Relaxed structures from a DFT study of one Ar atom in hydrogenated amorphous silicon carbonitride (SiCN:H) with 21% H (modelled as Si46N32C26H28)

They can include metastable forms, forms that only their symmetry keeps from distorting, and reference structures, such as a clean host or a free molecule. Many lattices were held, and may come from another functional. Learned potentials proposed many of the starting structures, and made any amorphous part.

A cell of the film with one added Ar (1 Ar, 26 C, 28 H, 32 N and 46 Si atoms), relaxed in r2SCAN+rVV10:
133
Lattice="11.2932 -0.0652 0.0186 -0.0687 11.1147 0.2766 0.0202 0.2723 11.0325" pbc="T T T"
N 8.838 1.577 0.207
C 5.475 1.452 0.411
N 8.249 5.837 0.417
Si 1.468 2.787 0.498
N 2.674 11 0.533
Si 6.942 9.151 0.608
C 5.255 9.836 0.707
Si 9.905 2.873 0.804
C 4.557 4.508 0.849
Si 2.929 5.475 0.908
N 11.088 10.883 0.889
H 10.796 7.335 1.009
N 11.175 6.413 1.215
Si 4.331 8.25 1.15
H 9.202 8.956 1.272
C 8.539 9.839 1.304
C 6.009 7.356 1.384
N 0.107 2.341 1.508
Si 4.579 2.752 1.509
C 2.824 2.269 1.588
Si 5.733 0.125 1.748
Si 2.798 0.469 1.923
Si 5.647 5.404 1.92
H 10.598 4.288 2.142
Si 8.379 5.369 2.101
Si 0.023 0.691 2.158
C 9.588 3.939 2.288
N 6.998 4.389 2.283
H 2.494 2.755 2.516
N 7.071 0.38 2.636
N 3.522 8.345 2.703
C 2.255 5.77 2.818
Si 0.396 6.256 2.814
N 1.444 0.125 2.923
Si 8.443 10.721 3.013
N 8.05 6.845 3.085
C 4.21 11.125 3.116
C 5.085 2.759 3.344
Si 6.33 7.349 3.256
C 9.933 0.746 3.351
H 11.208 4.941 3.386
C 5.031 6.016 3.481
Si 6.863 3.273 3.618
Si 9.788 2.632 3.66
Si 3.472 6.898 3.66
Si 4.128 9.477 3.844
H 1.792 3.212 3.946
C 10.765 7.328 4.06
H 11.222 8.326 4.141
N 5.795 8.803 4.093
Si 4.628 1.155 4.258
N 8.209 2.556 4.308
Si 4.857 4.379 4.337
Si 2.205 4.578 4.308
Si 8.903 7.632 4.363
C 8.589 9.563 4.59
N 6.396 4.276 4.903
Si 1.791 11.047 4.903
N 2.858 9.66 5.072
Si 6.777 9.75 5.192
C 5.935 0.242 5.299
C 3.03 1.23 5.288
Si 9.71 10.987 5.345
H 2.643 2.233 5.441
N 10.515 3.038 5.354
N 3.582 4.485 5.436
N 1.086 5.212 5.361
H 6.756 0.933 5.5
N 3.451 7.158 5.459
Si 0.057 6.586 5.597
N 7.994 6.818 5.671
Si 8.859 2.654 5.905
H 0.278 0.976 5.988
Si 7.097 5.295 5.963
C 0.212 11.026 5.959
H 3.273 0.851 6.295
Si 2.605 8.444 6.273
N 8.925 0.898 6.397
Si 0.261 4.123 6.398
H 7.82 7.475 6.439
H 6.762 9.118 6.544
N 8.187 4.101 6.565
Si 3.908 5.854 6.557
C 0.876 7.894 6.581
H 5.41 11.16 6.558
H 0.111 8.645 6.798
H 0.382 10.491 6.9
N 5.702 5.78 6.989
Ar 5.452 2.509 7.13
C 10.685 5.546 7.104
Si 9.238 4.695 7.729
Si 0.812 6.578 7.876
N 1.165 3.627 7.951
H 6.866 7.827 8.024
Si 8.9 1.071 8.138
C 2.693 6.043 8.097
C 3.171 8.866 8.078
H 4.272 8.901 8.177
C 9.665 2.794 8.329
Si 6.609 6.414 8.311
H 2.831 9.892 8.29
H 6.552 0.791 8.644
N 8.201 5.687 8.682
Si 2.48 4.455 8.978
H 4.306 0.413 9.146
N 7.389 1.159 9.087
H 4.25 2.853 9.061
H 9.029 2.923 9.207
Si 11.28 3.061 9.161
H 10.513 10.638 9.2
N 4.105 3.835 9.271
Si 2.565 7.55 9.349
N 9.642 11.075 9.495
C 0.66 7.22 9.567
H 8.132 8.811 9.6
H 1.076 10.672 9.598
H -0.013 8.083 9.655
N 5.883 6.202 9.838
N 1.071 2.111 10.098
Si 5.4 4.559 10.237
Si 8.428 4.925 10.214
N 7.391 8.557 10.24
N 7.021 3.798 10.309
C 10.288 4.356 10.404
Si 1.215 0.43 10.517
H 4.339 7.008 10.542
Si 4.406 0.353 10.633
Si 7.181 2.096 10.569
C 1.755 4.78 10.84
Si 0.221 5.835 10.773
Si 6.952 7.072 10.925
Si 9.566 0.222 10.966
C 3.413 7.393 11.017

A cell of the film with one added Ar (1 Ar, 26 C, 28 H, 32 N and 46 Si atoms), relaxed in r2SCAN+rVV10:
133
Lattice="11.2932 -0.0652 0.0186 -0.0687 11.1147 0.2766 0.0202 0.2723 11.0325" pbc="T T T"
N 8.807 1.557 0.204
C 5.484 1.402 0.42
N 8.246 5.818 0.438
Si 1.44 2.75 0.504
N 2.677 10.968 0.479
Si 6.945 9.119 0.642
Si 9.88 2.849 0.814
C 4.544 4.469 0.839
C 5.27 9.78 0.784
Si 2.922 5.445 0.917
N 11.056 10.854 0.893
H 10.818 7.31 1.003
N 11.19 6.387 1.217
Si 4.332 8.204 1.176
H 9.203 8.949 1.3
C 8.528 9.822 1.332
C 5.995 7.296 1.413
N 0.084 2.319 1.531
Si 4.562 2.708 1.485
C 2.805 2.22 1.576
Si 5.739 0.084 1.769
Si 2.788 0.416 1.887
Si 5.631 5.368 1.936
H 10.584 4.269 2.131
Si 8.367 5.353 2.121
Si -0.001 0.659 2.156
C 9.577 3.923 2.297
N 6.989 4.377 2.326
H 2.484 2.693 2.515
N 7.051 0.346 2.698
N 3.514 8.301 2.72
C 2.242 5.737 2.83
Si 0.382 6.234 2.824
Si 8.433 10.701 3.04
N 8.041 6.833 3.093
C 4.198 11.085 3.096
N 1.354 11.16 3.146
C 5.065 2.739 3.31
Si 6.316 7.32 3.292
C 9.924 0.729 3.364
H 11.185 4.924 3.398
C 5.021 5.97 3.512
Si 6.84 3.24 3.638
Si 9.784 2.618 3.667
Si 3.461 6.86 3.678
Si 4.116 9.448 3.848
H 1.749 3.187 3.948
C 10.742 7.313 4.064
H 11.192 8.314 4.141
N 5.78 8.79 4.126
Si 4.608 1.148 4.204
N 8.207 2.553 4.315
Si 2.172 4.547 4.319
Si 4.816 4.323 4.352
Si 8.874 7.611 4.385
C 8.57 9.548 4.621
Si 1.765 11.009 4.846
N 6.325 4.156 4.981
N 2.84 9.633 5.067
C 3.001 1.206 5.154
Si 6.75 9.785 5.211
C 5.894 0.3 5.328
H 2.623 2.181 5.442
N 10.503 3.029 5.368
N 1.064 5.202 5.37
Si 9.699 10.971 5.358
H 6.705 1.009 5.518
N 3.545 4.443 5.458
N 3.431 7.131 5.468
Si 0.039 6.58 5.6
N 7.914 6.783 5.664
Si 8.849 2.641 5.915
C 0.21 11.011 5.938
H 0.281 0.966 5.953
Si 7.039 5.24 5.981
H 3.32 0.714 6.067
Si 2.588 8.425 6.276
N 8.916 0.881 6.398
Si 0.233 4.123 6.416
H 7.667 7.463 6.392
N 8.165 4.083 6.576
Si 3.877 5.832 6.564
C 0.856 7.888 6.584
H 6.73 9.156 6.568
H 5.358 11.238 6.589
H 0.092 8.643 6.788
H 0.401 10.487 6.882
N 5.667 5.738 7.025
C 10.653 5.554 7.101
Si 9.215 4.696 7.728
Si 0.788 6.57 7.877
N 1.119 3.658 7.987
H 6.84 7.819 8.023
Si 8.861 1.074 8.132
Ar 2.822 1.283 8.077
C 2.662 6.028 8.09
C 3.156 8.839 8.082
H 4.255 8.894 8.185
C 9.643 2.794 8.324
H 4.529 3.453 8.34
Si 6.597 6.406 8.326
H 2.795 9.851 8.302
H 6.477 0.925 8.557
N 8.19 5.68 8.697
N 7.331 1.222 9.024
Si 2.476 4.452 8.993
H 8.978 2.935 9.18
Si 11.238 3.059 9.182
N 4.152 3.831 9.213
H 10.423 10.597 9.195
Si 2.557 7.523 9.353
N 9.575 11.07 9.503
H 4.521 11.236 9.47
C 0.653 7.196 9.575
H 8.139 8.794 9.636
H 0.988 10.623 9.618
H -0.019 8.057 9.682
N 5.887 6.201 9.858
N 0.985 2.086 10.126
Si 5.397 4.554 10.233
Si 8.421 4.915 10.229
N 7.013 3.796 10.328
N 7.391 8.539 10.269
C 10.273 4.338 10.42
Si 1.179 0.398 10.517
H 4.333 6.978 10.55
Si 4.456 0.271 10.646
Si 7.153 2.09 10.553
C 1.765 4.741 10.837
Si 0.221 5.805 10.775
Si 6.951 7.053 10.949
C 3.407 7.364 11.025
Si 9.469 11.322 11.252

A cell of the film with one added Ar (1 Ar, 26 C, 28 H, 32 N and 46 Si atoms), relaxed in r2SCAN+rVV10:
133
Lattice="11.2932 -0.0652 0.0186 -0.0687 11.1147 0.2766 0.0202 0.2723 11.0325" pbc="T T T"
N 8.84 1.589 0.218
C 5.509 1.444 0.428
N 8.271 5.841 0.434
Si 1.49 2.772 0.493
N 2.692 10.998 0.54
Si 6.948 9.155 0.644
C 5.265 9.838 0.738
Si 9.923 2.88 0.809
C 4.584 4.494 0.841
Si 2.962 5.468 0.911
N 11.103 10.883 0.907
H 10.867 7.336 0.994
N 11.235 6.412 1.21
Si 4.35 8.247 1.167
H 9.214 8.972 1.289
C 8.549 9.853 1.323
C 6.022 7.35 1.412
N 0.126 2.342 1.511
Si 4.596 2.74 1.502
C 2.841 2.261 1.587
Si 5.751 0.128 1.773
Si 2.817 0.464 1.933
Si 5.669 5.392 1.936
H 10.622 4.297 2.136
Si 8.401 5.373 2.116
Si 0.044 0.693 2.173
C 9.614 3.947 2.293
N 7.023 4.395 2.331
H 2.515 2.759 2.51
N 7.076 0.366 2.693
N 3.547 8.335 2.723
C 2.287 5.765 2.826
Si 0.425 6.258 2.819
N 1.465 0.125 2.94
Si 8.46 10.724 3.033
N 8.08 6.863 3.073
C 4.225 11.131 3.138
C 5.088 2.755 3.331
Si 6.354 7.35 3.285
C 9.954 0.753 3.362
H 11.235 4.943 3.386
C 5.068 5.994 3.51
Si 6.869 3.254 3.644
Si 9.816 2.643 3.665
Si 3.509 6.886 3.675
H 1.796 3.209 3.938
Si 4.149 9.479 3.855
C 10.774 7.328 4.071
H 11.22 8.332 4.145
N 5.816 8.823 4.113
Si 4.629 1.175 4.278
N 8.241 2.571 4.313
Si 2.217 4.57 4.308
Si 4.857 4.348 4.354
Si 8.905 7.629 4.376
C 8.602 9.572 4.61
Si 1.815 11.044 4.921
N 6.358 4.161 4.992
N 2.893 9.664 5.091
Si 6.785 9.811 5.201
C 3.034 1.247 5.306
C 5.938 0.318 5.359
H 2.617 2.241 5.432
N 10.541 3.045 5.361
N 1.103 5.214 5.358
Si 9.731 10.996 5.356
H 6.748 1.027 5.55
N 3.582 4.468 5.451
N 3.507 7.152 5.464
Si 0.095 6.596 5.598
N 7.912 6.799 5.644
Si 8.887 2.662 5.911
H 0.3 0.983 5.986
Si 7.074 5.251 5.982
C 0.233 11.029 5.97
H 3.279 0.898 6.322
H 7.56 7.503 6.301
Si 2.668 8.435 6.281
N 8.949 0.908 6.405
Si 0.283 4.132 6.405
H 6.751 9.155 6.546
N 8.216 4.11 6.569
Si 3.924 5.844 6.562
C 0.947 7.89 6.566
H 5.411 11.238 6.62
H 0.235 8.69 6.734
H 0.398 10.51 6.922
N 5.703 5.735 7.029
C 10.711 5.566 7.105
Si 9.263 4.718 7.73
Ar 9.367 8.661 7.767
Si 0.846 6.591 7.874
N 1.192 3.628 7.952
H 6.818 7.833 8.027
Si 8.901 1.112 8.14
C 2.713 6.033 8.089
C 3.224 8.855 8.088
H 4.324 8.896 8.197
C 9.691 2.824 8.325
Si 6.622 6.415 8.326
H 2.877 9.878 8.301
H 4.565 3.382 8.364
H 6.51 1.019 8.533
N 8.224 5.701 8.69
N 7.368 1.24 9.035
Si 2.528 4.44 8.973
Si 0.013 3.128 9.142
H 4.345 0.395 9.153
H 9.055 2.947 9.204
N 4.192 3.812 9.215
H 10.481 10.667 9.216
Si 2.611 7.537 9.351
N 9.64 11.146 9.529
C 0.709 7.219 9.571
H 8.129 8.843 9.647
H 1.078 10.655 9.615
H 0.052 8.088 9.69
N 5.915 6.21 9.86
N 1.078 2.1 10.099
Si 5.433 4.56 10.233
Si 8.457 4.939 10.223
N 7.052 3.817 10.325
N 7.389 8.569 10.274
C 10.321 4.362 10.412
Si 1.229 0.423 10.527
Si 4.432 0.358 10.637
Si 7.19 2.114 10.564
H 4.377 7.005 10.56
C 1.81 4.759 10.825
Si 0.27 5.826 10.767
Si 9.579 0.243 10.993
Si 6.972 7.078 10.951
C 3.444 7.385 11.027

A cell of the film (26 C, 28 H, 32 N and 46 Si atoms), relaxed in r2SCAN+rVV10:
132
Lattice="11.2932 -0.0652 0.0186 -0.0687 11.1147 0.2766 0.0202 0.2723 11.0325" pbc="T T T"
N 8.825 1.568 0.201
C 5.489 1.439 0.427
N 8.257 5.835 0.434
Si 1.472 2.764 0.489
N 2.675 10.99 0.538
Si 6.937 9.152 0.623
C 5.251 9.832 0.724
Si 9.902 2.863 0.801
C 4.563 4.492 0.833
Si 2.939 5.463 0.905
N 11.082 10.872 0.895
H 10.846 7.318 0.99
N 11.212 6.393 1.206
Si 4.331 8.245 1.158
H 9.194 8.954 1.287
C 8.533 9.838 1.32
C 6.006 7.348 1.402
N 0.106 2.332 1.504
Si 4.579 2.738 1.503
C 2.823 2.256 1.586
Si 5.732 0.119 1.769
Si 2.798 0.459 1.93
Si 5.645 5.395 1.927
H 10.594 4.283 2.13
Si 8.377 5.365 2.116
Si 0.021 0.684 2.164
C 9.587 3.932 2.286
N 6.995 4.39 2.317
H 2.494 2.752 2.509
N 7.058 0.354 2.687
N 3.527 8.337 2.715
C 2.264 5.759 2.821
Si 0.402 6.24 2.814
N 1.442 0.121 2.932
Si 8.441 10.712 3.031
N 8.048 6.847 3.09
C 4.207 11.125 3.136
C 5.07 2.757 3.337
Si 6.327 7.352 3.279
C 9.933 0.742 3.357
H 11.219 4.92 3.378
C 5.037 6.001 3.499
Si 6.85 3.259 3.637
Si 9.79 2.629 3.661
Si 3.476 6.888 3.668
H 1.789 3.205 3.943
Si 4.124 9.475 3.858
C 10.756 7.311 4.059
H 11.212 8.31 4.138
N 5.791 8.814 4.125
Si 4.612 1.17 4.276
N 8.213 2.562 4.309
Si 2.202 4.569 4.31
Si 4.843 4.359 4.352
Si 8.891 7.622 4.379
C 8.585 9.561 4.613
Si 1.788 11.046 4.915
N 6.356 4.199 4.968
N 2.854 9.659 5.084
Si 6.768 9.795 5.215
C 3.014 1.243 5.302
C 5.916 0.306 5.359
H 2.603 2.238 5.433
N 10.514 3.033 5.355
N 1.081 5.205 5.357
Si 9.711 10.985 5.356
N 3.571 4.473 5.453
N 3.449 7.153 5.462
H 6.725 1.014 5.557
Si 0.053 6.577 5.597
N 7.957 6.794 5.671
Si 8.859 2.648 5.906
H 0.279 0.967 6.012
Si 7.073 5.259 5.986
C 0.211 11.021 5.971
H 3.256 0.887 6.317
Si 2.6 8.438 6.278
N 8.923 0.895 6.397
Si 0.262 4.115 6.399
H 7.738 7.467 6.413
N 8.181 4.083 6.585
Si 3.902 5.854 6.56
C 0.87 7.886 6.58
H 6.754 9.155 6.565
H 5.383 11.226 6.618
H 0.103 8.635 6.795
H 0.38 10.476 6.906
N 5.693 5.758 7.02
C 10.684 5.536 7.104
Si 9.241 4.687 7.737
N 1.177 3.615 7.946
Si 0.812 6.567 7.872
H 6.869 7.83 8.022
Si 8.877 1.083 8.133
C 2.688 6.031 8.087
C 3.169 8.855 8.081
H 4.27 8.894 8.175
C 9.676 2.791 8.329
Si 6.619 6.419 8.324
H 2.826 9.878 8.299
H 4.55 3.38 8.356
H 6.488 0.988 8.534
N 8.213 5.689 8.69
N 7.345 1.227 9.03
Si 2.51 4.434 8.968
H 4.321 0.398 9.149
Si -0.002 3.111 9.136
H 9.046 2.917 9.213
N 4.178 3.812 9.206
H 10.446 10.611 9.193
Si 2.571 7.534 9.348
N 9.598 11.08 9.504
C 0.67 7.203 9.564
H 8.131 8.824 9.614
H 1.059 10.648 9.608
H -0.006 8.062 9.664
N 5.903 6.211 9.854
N 1.066 2.09 10.095
Si 5.417 4.558 10.226
Si 8.441 4.93 10.224
N 7.034 3.808 10.322
N 7.397 8.56 10.259
C 10.3 4.346 10.406
Si 1.213 0.412 10.521
H 4.349 7.002 10.547
Si 4.413 0.356 10.633
Si 7.17 2.104 10.557
C 1.79 4.75 10.818
Si 0.245 5.811 10.763
Si 6.964 7.074 10.944
Si 9.559 0.217 10.977
C 3.418 7.383 11.019

A cell of the film with one added Ar (1 Ar, 26 C, 28 H, 32 N and 46 Si atoms), relaxed in r2SCAN+rVV10:
133
Lattice="11.2786 -0.0256 -0.1867 -0.0251 11.1966 0.0234 -0.1869 0.023 10.8884" pbc="T T T"
N 6.583 1.078 0.236
Si 4.716 0.802 0.325
Si 3.679 5.938 0.292
C 0.524 0.419 0.458
Si 1.681 1.874 0.505
Si 0.582 4.588 0.525
Si 7.112 5.467 0.511
H 2.503 8.122 0.514
C 3.549 7.837 0.694
H 1.056 10.689 0.701
Ar 11.201 8.016 0.808
Si 9.143 2.983 0.936
N 7.718 3.929 1.024
H 5.138 4.231 1.009
N 7.683 9.968 1.036
C 2.263 5.063 1.123
C 5.288 5.327 1.13
Si 6.999 8.343 1.062
N 10.497 4.046 1.395
N 7.834 6.847 1.452
Si 10.563 0.414 1.684
H 4.573 0.834 1.794
H 7.128 3.59 1.781
Si 7.47 0.254 1.877
H 10.16 10.198 1.879
C 8.927 1.4 1.982
H 3.304 2.428 2.313
N 5.822 8.521 2.297
C 2.315 1.96 2.351
Si 4.111 8.274 2.413
H 2.521 0.878 2.478
Si 2.51 4.671 2.793
Si 10.51 4.566 3.033
Si 5.218 5.492 3.007
Si 8.146 6.43 3.139
N 9.876 6.132 3.422
H 9.447 8.992 3.37
N 3.424 9.619 3.391
C -0.053 1.047 3.477
N 6.961 5.132 3.521
N 4.164 6.913 3.469
Si 9.581 1.811 3.708
N 3.995 4.386 3.674
C 6.74 10.825 3.7
Si 1.197 2.344 3.837
C 1.012 4.267 3.754
Si 6.597 8.87 3.814
N 9.366 3.537 3.889
C 10.052 9.011 4.286
Si 4.791 10.458 4.309
H 7.156 2.736 4.525
C 7.639 7.527 4.531
Si 10.766 10.764 4.534
Si 7.828 4.038 4.628
Si 10.607 7.222 4.615
Si 2.571 9.664 5.024
H 5.607 3.03 5.122
Si 4.328 7.439 5.126
C 5.4 8.934 5.147
C 9.414 0.74 5.222
N 0.924 6.877 5.204
Si 1.193 5.18 5.348
Si 7.697 0.057 5.389
H 5.918 1.248 5.401
H 10.567 3.787 5.41
Si 4.186 4.657 5.436
C 3.685 0.021 5.488
N 1.454 2.206 5.603
Si 8.823 8.419 5.644
N 5.184 6.033 5.69
C 0.984 10.455 5.662
H 4.181 2.428 5.827
Si 2.067 0.691 6.036
C 4.981 3.166 6.012
Si 6.839 6.399 6.007
N 6.6 1.122 6.149
C 11.126 4.406 6.124
C 2.981 8.191 6.137
N 2.718 5.04 6.174
N 9.81 7.056 6.236
C 7.905 4.89 6.388
C 7.912 9.772 6.549
Si 6.233 9.049 6.74
Si 1.457 7.478 6.828
Si 9.737 5.355 6.867
H 3.584 8.62 6.949
Si 9.803 1.033 7.035
Si 0.783 3.023 7.027
Si 5.91 2.228 7.306
Si 3.991 11.082 7.323
N 6.674 7.486 7.367
Si 0.648 10.293 7.54
H 8.496 1.347 7.588
N 5.101 9.852 7.705
N 10.872 2.144 7.761
N 0.69 8.634 7.848
N 10.271 10.725 7.8
C 2.174 0.242 7.887
Si 2.634 5.019 7.965
N 1.392 6.198 8
C 4.626 1.358 8.219
Si 8.699 10.038 8.22
C 2.129 3.302 8.25
Si 7.832 4.363 8.326
H -0.129 8.271 8.334
N 7.008 2.808 8.534
N 9.575 4.472 8.469
H 5.396 10.017 8.654
Si 2.933 1.728 8.805
H 4.419 6.404 8.898
H 1.114 6.554 8.911
H 5.147 0.843 9.026
Si 7.256 7.484 9.002
N 8.756 8.452 8.961
H 3.549 8.572 9.091
Si 10.342 3.018 9.185
H 1.567 3.467 9.188
H 6.078 5.653 9.245
C 3.848 5.548 9.291
N 7.658 11.095 9.253
H 4.549 4.705 9.398
C 7.148 5.68 9.511
Si 7.551 1.599 9.732
H 9.239 8.454 9.863
N 9.075 2.348 10.198
C 6.2 8.413 10.204
Si 4.36 8.78 10.308
H -0.131 0.318 10.361
N 0.461 3.124 10.512
H -0.138 5.66 10.514
Si 6.583 10.356 10.466
N 3.062 1.634 10.569
N 4.775 10.458 10.6

A cell of the film with one added Ar (1 Ar, 26 C, 28 H, 32 N and 46 Si atoms), relaxed in r2SCAN+rVV10:
133
Lattice="11.2786 -0.0256 -0.1867 -0.0251 11.1966 0.0234 -0.1869 0.023 10.8884" pbc="T T T"
Ar 0.344 8.89 0.013
N 6.579 1.046 0.195
Si 1.892 2.643 0.225
H 0.136 6.1 0.205
Si 4.71 0.855 0.317
Si 3.659 5.72 0.268
Si 7.072 5.444 0.474
H 2.448 7.964 0.538
C 0.834 1.111 0.628
Si 0.454 4.702 0.582
C 3.485 7.657 0.707
H 1.525 0.299 0.92
Si 9.097 2.974 0.913
N 7.678 3.913 0.999
C 2.304 4.417 1.014
Si 6.966 8.33 1.026
N 7.685 9.94 1
H 5.202 4.131 1.054
C 5.266 5.238 1.118
N 10.449 4.011 1.395
N 7.8 6.83 1.401
H 10.475 10.395 1.48
Si 10.718 0.649 1.627
H 4.542 0.967 1.773
H 7.142 3.645 1.823
Si 7.508 0.218 1.857
C 8.949 1.399 1.959
N 5.78 8.518 2.249
H 2.565 1.281 2.364
Si 4.078 8.211 2.405
Si 2.64 3.927 2.784
Si 10.505 4.509 3.049
Si 5.195 5.47 2.988
C 2.726 2.073 3.088
Si 8.139 6.413 3.088
H 9.455 8.996 3.282
N 9.874 6.102 3.371
N 3.395 9.576 3.374
C -0.046 1.065 3.511
N 6.954 5.13 3.473
N 4.182 6.881 3.467
H 3.659 1.879 3.613
Si 9.567 1.796 3.707
C 1.007 4.17 3.74
N 4.085 4.344 3.684
C 6.741 10.804 3.664
Si 6.569 8.857 3.765
N 9.331 3.514 3.894
Si 1.179 2.282 4.066
C 10.048 9.004 4.208
Si 4.756 10.429 4.29
H 7.082 2.738 4.47
C 7.625 7.522 4.471
Si 10.76 10.749 4.514
Si 7.781 4.026 4.586
Si 10.602 7.207 4.552
Si 2.545 9.626 5.01
H 5.528 2.954 5.123
Si 4.319 7.413 5.11
C 5.39 8.914 5.116
C 9.403 0.714 5.208
N 0.911 6.844 5.153
Si 1.193 5.143 5.281
Si 7.69 0.031 5.354
H 5.905 1.219 5.359
H 10.551 3.762 5.433
Si 4.203 4.636 5.412
C 3.637 11.16 5.531
Si 8.811 8.418 5.574
N 5.176 6.018 5.694
C 0.964 10.421 5.662
N 1.349 2.127 5.769
H 4.101 2.432 5.896
C 4.945 3.132 6.033
Si 6.828 6.395 5.958
Si 2.05 0.631 6.098
N 6.591 1.095 6.103
C 11.112 4.417 6.116
N 2.714 5.013 6.118
C 2.964 8.153 6.112
N 9.785 7.057 6.167
C 7.863 4.882 6.323
C 7.91 9.754 6.512
Si 6.234 9.025 6.699
Si 9.685 5.374 6.802
Si 1.439 7.433 6.777
H 3.562 8.575 6.932
Si 9.776 1.014 7.029
Si 0.71 3.029 7.086
Si 5.902 2.177 7.276
N 6.678 7.47 7.325
Si 3.989 10.998 7.331
Si 0.62 10.242 7.536
H 8.448 1.271 7.556
N 5.09 9.764 7.698
N 10.759 2.188 7.776
N 0.638 8.575 7.781
N 10.26 10.712 7.8
C 2.178 0.166 7.93
Si 2.632 4.979 7.893
N 1.401 6.164 7.965
H 11.099 8.173 8.072
C 4.642 1.279 8.183
C 2.147 3.26 8.197
Si 8.672 10.024 8.199
Si 7.735 4.392 8.254
N 9.462 4.585 8.419
N 6.99 2.797 8.488
H 5.37 9.816 8.664
Si 2.967 1.703 8.752
H 4.357 6.368 8.932
H 1.145 6.535 8.876
H 5.14 0.782 9.013
Si 7.203 7.48 8.973
N 8.702 8.44 8.951
Si 10.209 3.163 9.103
H 1.611 3.559 9.107
H 3.45 8.606 9.137
H 5.99 5.681 9.237
N 7.628 11.082 9.228
H 4.551 4.636 9.317
C 3.822 5.461 9.257
C 7.062 5.678 9.477
Si 7.539 1.592 9.692
H 9.14 8.463 9.874
N 9.041 2.389 10.165
N 0.329 3.548 10.232
C 6.134 8.415 10.178
Si 4.285 8.747 10.349
H 0.352 0.878 10.48
N 3.177 1.842 10.5
Si 6.532 10.369 10.459
N 4.697 10.448 10.669

A cell of the film with one added Ar (1 Ar, 26 C, 28 H, 32 N and 46 Si atoms), relaxed in r2SCAN+rVV10:
133
Lattice="11.2786 -0.0256 -0.1867 -0.0251 11.1966 0.0234 -0.1869 0.023 10.8884" pbc="T T T"
N 4.945 10.503 -0.054
N 6.626 1.109 0.174
Si 1.883 2.658 0.222
H 0.171 6.144 0.246
Si 4.758 0.957 0.347
Si 3.667 5.669 0.302
Si 7.081 5.468 0.473
H 2.433 7.958 0.507
C 0.827 1.127 0.586
Si 0.468 4.727 0.594
C 3.48 7.652 0.666
H 1.52 0.311 0.864
Si 9.113 2.994 0.908
N 7.699 3.941 0.994
Si 6.982 8.364 1.004
N 7.72 9.966 1.007
H 5.239 4.134 1.079
C 2.294 4.408 1.06
C 5.286 5.242 1.143
H 10.515 10.364 1.332
N 10.464 4.024 1.393
N 7.812 6.856 1.383
Si 10.721 0.623 1.57
H 4.633 1.237 1.784
H 7.146 3.658 1.801
Si 7.532 0.236 1.862
C 8.971 1.404 1.936
N 5.791 8.528 2.225
H 2.604 1.29 2.348
Si 4.088 8.214 2.37
Si 2.645 3.918 2.814
Si 10.519 4.51 3.049
Si 5.214 5.476 2.999
C 2.735 2.064 3.097
Si 8.157 6.427 3.071
H 9.476 8.968 3.257
N 3.411 9.595 3.32
N 9.887 6.101 3.367
N 4.195 6.892 3.439
C -0.038 1.018 3.459
N 6.976 5.143 3.468
H 3.651 1.865 3.648
C 6.748 10.822 3.648
Si 9.59 1.789 3.678
N 4.094 4.358 3.699
Si 6.584 8.871 3.739
C 1.008 4.145 3.756
N 9.344 3.506 3.88
Si 1.166 2.247 4.036
C 10.067 8.992 4.184
Si 4.763 10.441 4.261
C 7.642 7.54 4.449
H 7.085 2.747 4.452
Si 10.623 7.199 4.55
Si 10.76 10.737 4.487
Si 7.796 4.028 4.572
Si 2.525 9.636 4.929
H 5.549 2.966 5.138
Si 4.335 7.436 5.071
C 5.407 8.932 5.093
C 9.417 0.72 5.178
N 0.921 6.802 5.164
Si 7.7 0.053 5.334
Si 1.204 5.105 5.304
H 5.9 1.226 5.354
H 10.528 3.786 5.411
Si 4.223 4.651 5.425
C 3.632 11.159 5.497
Si 8.83 8.426 5.562
C 0.958 10.397 5.636
N 1.282 2.074 5.737
N 5.2 6.045 5.665
H 4.111 2.46 5.904
Si 6.861 6.415 5.926
C 4.964 3.148 6.045
C 2.937 8.177 6.014
Si 2.04 0.608 6.08
N 6.59 1.1 6.094
C 11.101 4.407 6.117
N 2.731 4.971 6.15
N 9.801 7.064 6.157
C 7.874 4.891 6.305
C 7.946 9.785 6.491
Si 6.282 9.051 6.665
Si 9.688 5.386 6.797
Si 1.47 7.396 6.776
H 3.509 8.708 6.779
Si 9.765 0.992 7.006
Si 0.641 2.973 7.046
Si 5.907 2.176 7.282
N 6.808 7.508 7.281
Si 4.004 10.991 7.297
H 8.421 1.175 7.517
Si 0.638 10.2 7.513
N 5.131 9.781 7.666
N 10.678 2.2 7.767
N 0.682 8.537 7.803
N 10.291 10.702 7.773
C 2.189 0.111 7.9
Si 2.608 4.832 7.93
N 1.472 6.122 7.984
C 2.06 3.13 8.138
C 4.636 1.269 8.178
Si 7.73 4.421 8.239
Ar 4.251 7.116 8.233
Si 8.696 10.053 8.194
H -0.131 8.169 8.298
N 9.455 4.63 8.425
N 7.011 2.812 8.471
H 5.401 9.785 8.638
Si 2.938 1.635 8.739
H 1.178 6.484 8.887
H 5.122 0.75 9.005
Si 7.249 7.533 8.966
N 8.748 8.482 8.973
Si 10.203 3.203 9.098
H 1.541 3.436 9.055
H 4.764 4.989 9.183
H 5.992 5.795 9.242
N 7.657 11.112 9.231
H 3.309 9.096 9.322
C 3.722 4.884 9.467
C 7.064 5.728 9.471
Si 7.565 1.625 9.685
H 3.714 3.853 9.842
H 9.187 8.533 9.897
N 9.056 2.424 10.162
N 0.338 3.598 10.217
C 6.135 8.496 10.154
H 0.345 0.909 10.434
Si 4.272 8.888 10.414
N 3.159 1.826 10.49
Si 6.563 10.428 10.478
